Relaxed crystal structures

NaTcF5 (C2/c), relaxed in r2SCAN:
{"group": "C2/c", "cell": {"a": 9.081, "b": 6.623, "c": 7.744, "beta": 115.21}, "sites": [["Na", "4e", 0, 0.5248, 0.25], ["Tc", "4a", 0, 0, 0], ["F", "4e", 0, 0.9296, 0.25], ["F", "8f", -0.0206, 0.2858, 0.0266], ["F", "8f", 0.2308, 1.0309, 0.1212]]}

CsMnTcF6 (Imma), relaxed in r2SCAN:
{"group": "Imma", "cell": {"a": 7.617, "b": 7.464, "c": 10.713}, "sites": [["Cs", "4e", 0, 0.25, 0.6165], ["Tc", "4a", 0, 0, 0], ["Mn", "4c", 0.25, 0.25, 0.25], ["F", "4e", 0, 0.25, 0.9211], ["F", "4e", 0, 0.25, 0.3207], ["F", "16j", 0.1966, 0.0427, 0.1211]]}

MnTcF6 (P2/c), relaxed in r2SCAN:
{"group": "P2/c", "cell": {"a": 5.632, "b": 5.154, "c": 7.467, "beta": 96.25}, "sites": [["Tc", "2a", 0, 0, 0], ["Mn", "2b", 0.5, 0.5, 0], ["F", "2e", 0, 0.1371, 0.25], ["F", "2f", 0.5, 0.3734, 0.25], ["F", "4g", 0.3021, 0.8306, 0.0669], ["F", "4g", 0.1675, 0.3036, 0.9298]]}

Ag2TcF6 (P42/mnm), relaxed in r2SCAN:
{"group": "P4_2/mnm", "cell": {"a": 5.224, "c": 10.52}, "sites": [["Tc", "2a", 0, 0, 0], ["Ag", "4e", 0, 0, 0.3385], ["F", "4f", 0.263, 0.263, 0], ["F", "8j", 0.3209, 0.3209, 0.3639]]}

IrTcF8 (C2/c), relaxed in r2SCAN:
{"group": "C2/c", "cell": {"a": 13.549, "b": 5.6, "c": 9.81, "beta": 136.17}, "sites": [["Tc", "4a", 0, 0, 0], ["Ir", "4d", 0.25, 0.25, 0.5], ["F", "8f", 0.1249, 0.0035, 0.2887], ["F", "8f", 0.8712, 0.2427, -0.043], ["F", "8f", 0.1139, 0.2361, 0.0336], ["F", "8f", 0.3721, 0.0224, 0.7012]]}

CrTcF8 (C2/c), relaxed in r2SCAN:
{"group": "C2/c", "cell": {"a": 13.455, "b": 5.592, "c": 9.718, "beta": 136.47}, "sites": [["Tc", "4a", 0, 0, 0], ["Cr", "4d", 0.25, 0.25, 0.5], ["F", "8f", 0.1314, 0.0145, 0.2915], ["F", "8f", 0.8703, 0.2298, -0.0381], ["F", "8f", 0.1036, 0.2489, 0.0236], ["F", "8f", 0.3597, 0.0267, 0.6778]]}
